Relaxed structures from a DFT study of C on N's site at the I1 stacking fault on (0001) in AlN (P63mc)

They can include metastable forms and reference structures, such as a clean host or a free molecule. Learned potentials proposed many of the starting structures, and made any amorphous part.

A guest at one site (Al132CN131, charge -1), relaxed in r2SCAN:
264
Lattice="9.3213 -5.3817 0 0 10.7633 0 -1.5536 0.8969 27.4203" pbc="T T T"
N 4.662 -2.691 1.872
N 7.769 -2.691 1.872
N 0.001 0 1.873
N 3.108 0 1.873
N 6.215 0 1.872
N 1.555 2.691 1.873
N 4.662 2.691 1.873
N 7.769 2.691 1.872
N 0.001 5.382 1.872
N 3.108 5.382 1.872
N 6.215 5.382 1.872
N 1.555 8.073 1.873
Al 7.769 -4.484 2.467
Al 3.108 -1.794 2.467
Al 6.215 -1.794 2.467
Al 1.555 0.897 2.467
Al 4.662 0.897 2.467
Al 7.769 0.897 2.467
Al 0.001 3.588 2.467
Al 3.108 3.588 2.467
Al 6.215 3.588 2.467
Al 1.555 6.279 2.467
Al 4.662 6.279 2.467
Al 0.001 8.97 2.467
N 7.768 -4.485 4.362
N 3.108 -1.794 4.362
N 6.215 -1.794 4.362
N 1.555 0.897 4.362
N 4.662 0.897 4.362
N 7.769 0.897 4.362
N 0.001 3.588 4.362
N 3.108 3.588 4.362
N 6.215 3.588 4.362
N 1.555 6.279 4.362
N 4.662 6.279 4.362
N 0.001 8.969 4.362
Al 4.662 -2.691 4.961
Al 7.768 -2.69 4.96
Al 0.001 0 4.961
Al 3.108 0 4.961
Al 6.216 0 4.961
Al 1.554 2.691 4.961
Al 4.662 2.691 4.96
Al 7.768 2.691 4.961
Al 0.001 5.382 4.961
Al 3.108 5.382 4.961
Al 6.215 5.382 4.961
Al 1.554 8.072 4.96
N 4.663 -2.691 6.854
N 7.768 -2.69 6.852
N 0 0 6.853
N 3.109 0 6.853
N 6.216 0 6.854
N 1.555 2.692 6.853
N 4.662 2.692 6.852
N 7.768 2.691 6.854
N 0.001 5.383 6.854
N 3.108 5.383 6.854
N 6.214 5.381 6.854
N 1.554 8.072 6.852
Al 7.768 -4.484 7.455
Al 3.108 -1.795 7.455
Al 6.215 -1.794 7.458
Al 1.554 0.897 7.455
Al 4.663 0.898 7.455
Al 7.769 0.897 7.459
Al 0 3.588 7.455
Al 3.109 3.588 7.455
Al 6.215 3.588 7.458
Al 1.554 6.279 7.458
Al 4.662 6.279 7.459
Al 0.001 8.968 7.455
N 7.766 -4.482 9.343
N 1.554 0.897 9.341
N 4.665 0.899 9.343
N -0.002 3.589 9.343
N 3.111 3.589 9.343
N 0.001 8.966 9.343
N 3.108 8.966 9.343
N 6.215 -1.793 9.35
N 7.769 0.897 9.35
N 6.216 3.588 9.35
N 1.555 6.278 9.35
N 4.662 6.279 9.35
Al 3.11 -0.001 9.948
Al 1.554 2.693 9.948
Al -0.001 10.763 9.948
Al 4.66 -2.69 9.955
Al 7.77 -2.691 9.955
Al 6.214 0.001 9.955
Al 4.661 2.691 9.955
Al 7.77 2.692 9.955
Al 0.001 5.38 9.956
Al 3.108 5.38 9.956
Al 6.216 5.383 9.955
Al 1.555 8.074 9.955
N 4.663 -2.692 11.847
N 7.769 -2.691 11.848
N 3.122 -0.008 11.822
N 6.217 0 11.847
N 1.555 2.707 11.822
N 4.662 2.691 11.848
N 7.768 2.69 11.847
N 0 5.383 11.847
N 3.109 5.383 11.847
N 6.213 5.382 11.847
N 1.555 8.073 11.848
N -0.013 10.756 11.822
Al 6.215 -1.794 12.45
Al 7.769 0.897 12.449
Al 6.215 3.588 12.45
Al 1.555 6.279 12.45
Al 4.662 6.279 12.449
Al 7.775 -4.487 12.455
Al 3.107 -1.787 12.455
Al 1.555 0.897 12.468
Al 4.655 0.895 12.455
Al 0.007 3.583 12.455
Al 3.102 3.583 12.455
Al 0.002 8.977 12.455
N 6.208 -1.79 14.359
C 1.555 0.897 14.38
N 4.697 0.901 14.36
N 7.769 0.897 14.356
N -0.021 3.616 14.36
N 3.13 3.616 14.36
N 6.222 3.592 14.359
N 1.555 6.271 14.359
N 4.662 6.279 14.356
N 7.733 6.283 14.36
N -0.013 8.937 14.36
N 3.122 8.937 14.36
Al 6.204 -3.583 14.96
Al 4.649 -0.89 14.958
Al 7.759 -0.89 14.96
Al -0.006 1.798 14.96
Al 3.115 1.798 14.96
Al 6.226 1.799 14.96
Al 1.555 4.471 14.958
Al 4.671 4.492 14.96
Al 7.781 4.492 14.958
Al 0 7.164 14.96
Al 3.109 7.164 14.96
Al 1.555 9.859 14.96
N 6.207 -3.584 16.865
N 4.659 -0.895 16.864
N 7.761 -0.891 16.865
N -0.029 1.811 16.887
N 3.138 1.811 16.887
N 6.224 1.798 16.865
N 1.554 4.482 16.864
N 4.669 4.49 16.865
N 7.771 4.486 16.864
N 0 7.167 16.865
N 3.109 7.167 16.865
N 1.555 9.832 16.887
Al 7.763 -4.481 17.448
Al 6.212 -1.792 17.445
Al 1.554 0.897 17.374
Al 4.667 0.901 17.448
Al 7.769 0.897 17.449
Al -0.005 3.591 17.448
Al 3.114 3.591 17.448
Al 6.219 3.59 17.445
Al 1.555 6.275 17.445
Al 4.662 6.279 17.449
Al 0.001 8.963 17.448
Al 3.108 8.963 17.448
N 1.555 0.897 19.321
N 3.114 -1.798 19.355
N 6.216 -1.794 19.351
N 4.668 0.894 19.355
N 7.769 0.897 19.353
N 0 3.595 19.354
N 3.109 3.595 19.355
N 6.214 3.587 19.351
N 1.555 6.28 19.351
N 4.662 6.279 19.354
N 7.762 6.276 19.354
N -0.005 8.965 19.355
Al 6.215 -3.587 19.933
Al 1.555 -0.891 19.911
Al 4.663 -0.898 19.932
Al 7.768 -0.897 19.933
Al 0.006 1.791 19.911
Al 3.103 1.791 19.911
Al 6.216 1.794 19.933
Al 1.555 4.487 19.932
Al 4.662 4.485 19.933
Al 7.767 4.484 19.932
Al 0.001 7.175 19.933
Al 3.108 7.175 19.933
N 6.214 -3.587 21.837
N 1.555 -0.896 21.825
N 4.662 -0.897 21.836
N 7.768 -0.896 21.837
N 0.002 1.794 21.825
N 3.107 1.794 21.825
N 6.216 1.795 21.837
N 1.555 4.486 21.836
N 4.663 4.485 21.837
N 7.768 4.485 21.836
N 0.001 7.175 21.837
N 3.108 7.175 21.837
Al 7.771 -4.483 22.413
Al 3.106 -1.792 22.413
Al 6.215 -1.793 22.419
Al 1.555 0.897 22.409
Al 4.659 0.898 22.413
Al 7.769 0.897 22.419
Al 0.001 3.586 22.413
Al 3.108 3.586 22.413
Al 6.216 3.588 22.419
Al 1.555 6.278 22.419
Al 4.662 6.279 22.419
Al 0.003 8.971 22.413
N 7.769 -4.484 24.317
N 3.107 -1.793 24.317
N 6.215 -1.794 24.321
N 1.555 0.897 24.314
N 4.661 0.898 24.317
N 7.769 0.897 24.321
N 0.001 3.587 24.317
N 3.108 3.587 24.317
N 6.215 3.588 24.321
N 1.555 6.279 24.321
N 4.662 6.279 24.321
N 0.002 8.97 24.317
Al 6.216 -3.588 24.905
Al 1.555 -0.896 24.903
Al 4.661 -0.896 24.904
Al 7.769 -0.897 24.905
Al 0.002 1.794 24.903
Al 3.107 1.794 24.903
Al 6.214 1.794 24.905
Al 1.555 4.484 24.904
Al 4.661 4.484 24.905
Al 7.77 4.486 24.904
Al 0.001 7.177 24.905
Al 3.108 7.177 24.905
N 6.216 -3.588 26.805
N 1.555 -0.896 26.804
N 4.661 -0.897 26.804
N 7.769 -0.897 26.805
N 0.001 1.794 26.804
N 3.108 1.794 26.804
N 6.215 1.794 26.805
N 1.554 4.485 26.804
N 4.661 4.485 26.805
N 7.769 4.485 26.804
N 0.001 7.176 26.805
N 3.108 7.176 26.805
Al 3.108 -1.793 27.395
Al 6.215 -1.794 27.395
Al -1.552 0.897 27.395
Al 1.555 0.897 27.395
Al 4.661 0.897 27.395
Al 0.001 3.588 27.395
Al 3.108 3.588 27.395
Al 6.215 3.588 27.395
Al -1.553 6.279 27.395
Al 1.555 6.279 27.395
Al 4.662 6.279 27.395
Al 0.001 8.97 27.395

A guest at one site (Al132CN131, charge -1), relaxed in r2SCAN:
264
Lattice="9.3213 -5.3817 0 0 10.7633 0 -1.5536 0.8969 27.4203" pbc="T T T"
N 4.661 -2.691 1.871
N 7.767 -2.691 1.871
N 0 0 1.871
N 3.108 0 1.871
N 6.215 0 1.87
N 1.554 2.691 1.871
N 4.662 2.691 1.871
N 7.768 2.691 1.871
N 0 5.382 1.871
N 3.108 5.382 1.871
N 6.214 5.382 1.87
N 1.554 8.073 1.87
Al 7.767 -4.485 2.469
Al 3.107 -1.795 2.47
Al 6.214 -1.793 2.47
Al 1.554 0.896 2.469
Al 4.661 0.897 2.469
Al 7.767 0.897 2.47
Al 0 3.588 2.469
Al 3.108 3.588 2.469
Al 6.215 3.588 2.47
Al 1.554 6.279 2.469
Al 4.662 6.279 2.47
Al 0 8.969 2.47
N 7.767 -4.485 4.36
N 6.213 -1.793 4.362
N 1.554 0.895 4.36
N 4.662 0.896 4.36
N 7.767 0.898 4.362
N -0.001 3.589 4.36
N 3.109 3.589 4.36
N 6.216 3.589 4.362
N 1.554 6.28 4.36
N 4.662 6.279 4.362
N 0 8.968 4.362
N 3.107 8.968 4.362
Al 4.661 -2.691 4.967
Al 7.767 -2.692 4.962
Al 3.109 -0.001 4.962
Al 6.214 0 4.967
Al 1.554 2.691 4.96
Al 4.662 2.69 4.962
Al 7.768 2.691 4.967
Al 0 5.384 4.962
Al 3.107 5.383 4.962
Al 6.215 5.382 4.967
Al 1.554 8.072 4.967
Al -0.001 10.762 4.962
N 7.764 -2.693 6.85
N 3.111 -0.002 6.85
N 1.554 2.691 6.845
N 4.665 2.689 6.85
N 0 5.386 6.85
N 3.108 5.386 6.85
N -0.004 10.761 6.85
N 4.661 -2.691 6.858
N 6.214 0 6.859
N 7.768 2.691 6.858
N 6.215 5.382 6.859
N 1.554 8.072 6.859
Al 7.77 -4.483 7.464
Al 3.107 -1.793 7.463
Al 6.215 -1.794 7.463
Al 1.554 0.895 7.451
Al 4.659 0.898 7.464
Al 7.769 0.896 7.463
Al -0.002 3.589 7.451
Al 3.109 3.589 7.451
Al 6.214 3.587 7.463
Al 1.554 6.276 7.464
Al 4.66 6.278 7.463
Al 0 8.971 7.463
N 1.554 0.88 9.322
N -0.014 3.596 9.322
N 3.122 3.596 9.322
N 7.773 -4.482 9.357
N 6.212 -1.792 9.354
N 4.656 0.9 9.357
N 7.765 0.898 9.354
N 6.217 3.59 9.354
N 1.554 6.273 9.357
N 4.664 6.28 9.354
N 0.001 8.966 9.354
N 3.107 8.966 9.354
Al 4.661 -2.691 9.957
Al 7.776 -2.683 9.961
Al 0.011 0.003 9.961
Al 3.097 0.003 9.961
Al 6.21 0.003 9.956
Al 1.554 2.691 9.966
Al 4.653 2.699 9.961
Al 7.768 2.691 9.957
Al -0.003 5.371 9.961
Al 3.11 5.371 9.961
Al 6.219 5.384 9.956
Al 1.554 8.067 9.956
N 4.661 -2.691 11.853
N 7.735 -2.68 11.855
N 3.115 -0.034 11.855
N 6.204 0.006 11.853
C 1.554 2.691 11.869
N 4.694 2.701 11.855
N 7.768 2.691 11.853
N -0.025 5.405 11.855
N 3.133 5.405 11.855
N 6.225 5.388 11.853
N 1.554 8.06 11.853
N -0.007 10.729 11.855
Al 7.785 -4.475 12.436
Al 6.204 -1.786 12.444
Al 4.644 0.907 12.436
Al 7.756 0.902 12.444
Al 6.225 3.596 12.444
Al 1.554 6.259 12.436
Al 4.673 6.284 12.444
Al 0.002 8.956 12.444
Al 3.106 8.956 12.444
Al 1.554 0.897 12.454
Al 0 3.588 12.454
Al 3.107 3.588 12.454
N 7.773 -4.482 14.358
N 6.206 -1.787 14.363
N 1.554 0.87 14.4
N 4.656 0.9 14.358
N 7.758 0.901 14.363
N -0.023 3.601 14.4
N 3.131 3.601 14.4
N 6.223 3.594 14.363
N 1.554 6.273 14.358
N 4.671 6.283 14.363
N 0.002 8.959 14.363
N 3.106 8.959 14.363
Al 6.221 -3.582 14.954
Al 4.653 -0.894 14.954
Al 7.757 -0.891 14.966
Al 0.008 1.798 14.951
Al 3.099 1.798 14.951
Al 6.208 1.8 14.954
Al 1.554 4.476 14.951
Al 4.672 4.491 14.966
Al 7.776 4.488 14.954
Al -0.001 7.167 14.954
Al 3.109 7.167 14.954
Al 1.554 9.854 14.966
N 6.217 -3.585 16.861
N 4.657 -0.896 16.861
N 7.758 -0.891 16.871
N -0.001 1.793 16.864
N 3.108 1.793 16.864
N 6.212 1.797 16.861
N 1.554 4.486 16.864
N 4.67 4.49 16.871
N 7.772 4.485 16.861
N -0.001 7.172 16.861
N 3.109 7.172 16.861
N 1.554 9.855 16.871
Al 7.77 -4.483 17.44
Al 6.211 -1.792 17.443
Al 1.554 0.894 17.433
Al 4.659 0.898 17.44
Al 7.765 0.899 17.443
Al -0.002 3.589 17.433
Al 3.11 3.589 17.433
Al 6.218 3.59 17.443
Al 1.554 6.276 17.44
Al 4.664 6.281 17.443
Al 0 8.965 17.443
Al 3.108 8.965 17.443
N 7.767 -4.485 19.346
N 3.109 -1.795 19.347
N 6.213 -1.794 19.347
N 1.554 0.896 19.343
N 4.662 0.896 19.346
N 7.767 0.899 19.347
N -0.001 3.588 19.343
N 3.108 3.588 19.343
N 6.216 3.587 19.347
N 1.554 6.28 19.346
N 4.662 6.28 19.347
N -0.001 8.968 19.347
Al 6.215 -3.588 19.929
Al 1.554 -0.897 19.925
Al 4.66 -0.897 19.929
Al 7.768 -0.897 19.925
Al 0.001 1.794 19.923
Al 3.107 1.794 19.923
Al 6.214 1.794 19.929
Al 1.554 4.484 19.923
Al 4.661 4.485 19.925
Al 7.768 4.485 19.929
Al 0 7.175 19.929
Al 3.107 7.175 19.929
N 6.215 -3.588 21.831
N 1.554 -0.897 21.829
N 4.661 -0.897 21.831
N 7.768 -0.897 21.829
N 0 1.794 21.828
N 3.107 1.794 21.828
N 6.214 1.794 21.831
N 1.554 4.485 21.828
N 4.661 4.485 21.829
N 7.768 4.485 21.831
N 0 7.175 21.831
N 3.107 7.175 21.831
Al 7.769 -4.484 22.416
Al 3.107 -1.794 22.416
Al 6.215 -1.794 22.416
Al 1.554 0.897 22.414
Al 4.66 0.897 22.415
Al 7.768 0.897 22.416
Al 0 3.588 22.414
Al 3.107 3.588 22.414
Al 6.214 3.588 22.416
Al 1.554 6.278 22.416
Al 4.661 6.278 22.416
Al 0.001 8.969 22.416
N 7.768 -4.484 24.315
N 3.107 -1.794 24.315
N 6.215 -1.794 24.315
N 1.554 0.897 24.314
N 4.661 0.897 24.315
N 7.768 0.897 24.315
N 0 3.588 24.314
N 3.107 3.588 24.314
N 6.214 3.588 24.315
N 1.554 6.278 24.315
N 4.661 6.279 24.315
N 0 8.969 24.315
Al 6.215 -3.588 24.905
Al 1.554 -0.897 24.905
Al 4.661 -0.897 24.905
Al 7.768 -0.897 24.905
Al 0 1.794 24.905
Al 3.107 1.794 24.905
Al 6.214 1.794 24.905
Al 1.554 4.484 24.905
Al 4.661 4.485 24.905
Al 7.768 4.485 24.905
Al 0 7.175 24.905
Al 3.107 7.176 24.905
N 6.214 -3.588 26.802
N 1.554 -0.897 26.802
N 4.661 -0.897 26.802
N 7.768 -0.897 26.803
N 0 1.794 26.802
N 3.107 1.794 26.802
N 6.214 1.794 26.802
N 1.554 4.485 26.802
N 4.661 4.485 26.802
N 7.768 4.485 26.802
N 0 7.176 26.802
N 3.107 7.176 26.802
Al 7.768 -4.485 27.397
Al 3.107 -1.794 27.397
Al 6.214 -1.794 27.397
Al 1.554 0.897 27.397
Al 4.661 0.897 27.396
Al 7.768 0.897 27.397
Al 0 3.588 27.397
Al 3.108 3.588 27.397
Al 6.214 3.588 27.397
Al 1.554 6.279 27.397
Al 4.661 6.279 27.396
Al 0 8.97 27.396

A guest at one site (Al132CN131, charge -1), relaxed in r2SCAN:
264
Lattice="9.3213 -5.3817 0 0 10.7633 0 -1.5536 0.8969 27.4203" pbc="T T T"
N 4.66 -2.691 1.876
N 7.768 -2.692 1.875
N 0.001 -0.001 1.875
N 3.107 -0.001 1.875
N 6.214 -0.001 1.876
N 1.554 2.69 1.875
N 4.661 2.69 1.875
N 7.768 2.69 1.876
N 0 5.38 1.876
N 3.107 5.38 1.876
N 6.215 5.381 1.876
N 1.554 8.072 1.875
Al 7.768 -4.486 2.466
Al 3.107 -1.794 2.465
Al 6.215 -1.795 2.465
Al 1.554 0.896 2.466
Al 4.66 0.896 2.465
Al 7.768 0.896 2.466
Al 0 3.587 2.466
Al 3.107 3.587 2.465
Al 6.214 3.587 2.465
Al 1.554 6.278 2.465
Al 4.661 6.278 2.466
Al 0 8.969 2.465
N 7.768 -4.486 4.364
N 3.107 -1.795 4.363
N 6.214 -1.795 4.363
N 1.554 0.896 4.364
N 4.661 0.896 4.363
N 7.768 0.896 4.363
N 0 3.587 4.364
N 3.107 3.587 4.363
N 6.214 3.587 4.363
N 1.554 6.278 4.363
N 4.661 6.278 4.363
N 0 8.969 4.363
Al 4.661 -2.692 4.958
Al 7.768 -2.692 4.958
Al 0 -0.001 4.958
Al 3.108 -0.001 4.958
Al 6.214 -0.001 4.958
Al 1.554 2.69 4.958
Al 4.661 2.69 4.958
Al 7.768 2.69 4.958
Al 0 5.381 4.958
Al 3.107 5.381 4.958
Al 6.214 5.381 4.958
Al 1.554 8.072 4.958
N 4.661 -2.692 6.853
N 7.768 -2.692 6.853
N 3.108 -0.001 6.854
N 6.214 -0.001 6.853
N 1.554 2.69 6.853
N 4.661 2.69 6.853
N 7.768 2.69 6.853
N 0 5.382 6.854
N 3.107 5.381 6.853
N 6.214 5.38 6.854
N 1.554 8.072 6.853
N 0 10.762 6.853
Al 6.214 -1.794 7.452
Al 1.554 0.896 7.451
Al 4.662 0.896 7.453
Al 7.767 0.897 7.453
Al 0 3.587 7.451
Al 3.108 3.587 7.452
Al 6.214 3.586 7.453
Al 1.554 6.278 7.453
Al 4.66 6.278 7.453
Al 7.768 6.278 7.451
Al 0 8.968 7.452
Al 3.107 8.968 7.453
N 6.213 -1.794 9.345
N 1.555 0.895 9.343
N 4.662 0.897 9.345
N 7.767 0.897 9.345
N 0 3.588 9.343
N 3.109 3.588 9.345
N 6.214 3.585 9.345
N 1.555 6.279 9.345
N 4.659 6.278 9.345
N 7.767 6.277 9.343
N 0 8.967 9.345
N 3.108 8.967 9.345
Al 7.767 -2.691 9.945
Al 3.109 -0.002 9.946
Al 1.554 2.69 9.945
Al 0 5.383 9.946
Al 6.213 5.38 9.946
Al 0 10.762 9.945
Al 4.661 -2.692 9.95
Al 6.215 -0.001 9.95
Al 4.66 2.69 9.95
Al 7.768 2.69 9.95
Al 3.107 5.381 9.95
Al 1.554 8.072 9.95
N 4.663 -2.693 11.843
N 7.767 -2.691 11.832
N 3.113 -0.004 11.833
N 6.216 -0.002 11.843
N 1.555 2.69 11.832
N 4.659 2.689 11.843
N 7.768 2.692 11.843
N 0 5.387 11.833
N 3.105 5.38 11.843
N 6.209 5.378 11.833
N 1.554 8.074 11.843
N 0 10.762 11.832
Al 3.109 -1.793 12.447
Al 6.219 -1.797 12.449
Al 1.556 0.895 12.437
Al 4.661 0.894 12.447
Al 7.77 0.897 12.447
Al 0 3.59 12.437
Al 3.103 3.584 12.449
Al 6.213 3.588 12.447
Al 1.552 6.279 12.447
Al 4.661 6.276 12.447
Al 7.766 6.276 12.437
Al 0 8.973 12.449
N 3.112 -1.796 14.35
N 1.567 0.888 14.319
N 4.664 0.893 14.35
N 7.769 0.901 14.35
N 0 3.603 14.319
N 6.21 3.586 14.35
N 1.552 6.282 14.35
N 4.658 6.274 14.35
N 7.755 6.27 14.319
N 6.219 -1.797 14.353
N 3.103 3.584 14.353
N 0 8.974 14.353
Al 1.557 -0.888 14.967
Al 4.666 -0.901 14.965
Al 7.778 -0.9 14.967
Al 0 1.793 14.98
Al 3.1 1.785 14.967
Al 6.215 1.793 14.963
Al 1.544 4.482 14.967
Al 4.656 4.481 14.965
Al 7.765 4.494 14.967
Al 0 7.181 14.965
Al 3.107 7.175 14.963
Al 6.222 7.167 14.967
N 4.671 -0.904 16.861
N 7.759 -0.864 16.86
C 0 1.793 16.885
N 3.141 1.784 16.86
N 6.214 1.793 16.858
N 1.563 4.518 16.86
N 4.651 4.478 16.861
N 7.743 4.459 16.86
N 0 7.186 16.861
N 3.107 7.175 16.858
N 6.18 7.166 16.86
N 1.579 9.84 16.86
Al 6.231 -1.804 17.444
Al 3.091 3.577 17.444
Al 0 8.988 17.444
Al 3.119 -1.801 17.45
Al 1.558 0.893 17.455
Al 4.672 0.889 17.45
Al 7.768 0.909 17.45
Al 0 3.592 17.455
Al 6.203 3.58 17.45
Al 1.554 6.291 17.45
Al 4.65 6.271 17.45
Al 7.764 6.275 17.455
N 6.218 -1.797 19.353
N 1.583 0.879 19.381
N 4.669 0.892 19.355
N 7.767 0.905 19.355
N 0 3.621 19.381
N 3.104 3.585 19.353
N 6.207 3.581 19.355
N 1.555 6.287 19.355
N 4.652 6.274 19.355
N 7.738 6.26 19.381
N 0 8.972 19.353
N 3.115 8.963 19.355
Al 1.56 -0.901 19.939
Al 4.665 -0.9 19.935
Al 7.768 -0.891 19.94
Al 0 1.793 19.867
Al 3.113 1.79 19.939
Al 6.214 1.793 19.94
Al 1.554 4.491 19.94
Al 4.656 4.481 19.935
Al 7.762 4.48 19.94
Al 0 7.18 19.935
Al 3.107 7.175 19.94
Al 6.208 7.171 19.94
N 4.66 -0.897 21.841
N 7.762 -0.893 21.846
N 0 1.793 21.813
N 3.114 1.796 21.846
N 6.214 1.793 21.844
N 1.56 4.488 21.846
N 4.662 4.484 21.841
N 7.767 4.476 21.846
N 0 7.174 21.841
N 3.107 7.175 21.844
N 6.208 7.178 21.846
N 1.554 9.858 21.846
Al 7.773 -4.483 22.402
Al 3.108 -1.795 22.424
Al 6.213 -1.794 22.423
Al 1.549 0.899 22.402
Al 4.661 0.896 22.424
Al 7.768 0.897 22.424
Al 0 3.581 22.402
Al 3.109 3.588 22.423
Al 6.214 3.587 22.424
Al 1.554 6.279 22.424
Al 4.66 6.277 22.424
Al 0 8.967 22.423
N 7.769 -4.485 24.316
N 3.109 -1.795 24.328
N 6.214 -1.794 24.327
N 1.553 0.897 24.316
N 4.662 0.895 24.328
N 7.768 0.897 24.328
N 0 3.586 24.316
N 3.108 3.587 24.327
N 6.213 3.587 24.328
N 1.553 6.279 24.328
N 4.66 6.277 24.328
N 0 8.968 24.327
Al 6.217 -3.59 24.904
Al 1.554 -0.895 24.904
Al 4.661 -0.898 24.91
Al 7.77 -0.899 24.904
Al 0 1.793 24.899
Al 3.105 1.792 24.904
Al 6.214 1.793 24.91
Al 1.552 4.483 24.904
Al 4.66 4.484 24.91
Al 7.768 4.486 24.904
Al 0 7.175 24.91
Al 3.107 7.175 24.91
N 6.215 -3.589 26.808
N 1.554 -0.897 26.808
N 4.661 -0.898 26.812
N 7.769 -0.898 26.808
N 0 1.793 26.805
N 3.107 1.793 26.808
N 6.214 1.793 26.812
N 1.553 4.484 26.808
N 4.661 4.484 26.812
N 7.768 4.485 26.808
N 0 7.175 26.812
N 3.107 7.175 26.812
Al 3.107 -1.794 27.396
Al 6.215 -1.795 27.394
Al -1.553 0.897 27.394
Al 1.553 0.897 27.394
Al 4.66 0.896 27.396
Al 7.768 0.895 27.396
Al 0 3.586 27.394
Al 3.106 3.586 27.394
Al 6.215 3.587 27.396
Al 1.554 6.277 27.396
Al 4.662 6.278 27.396
Al 0 8.97 27.394
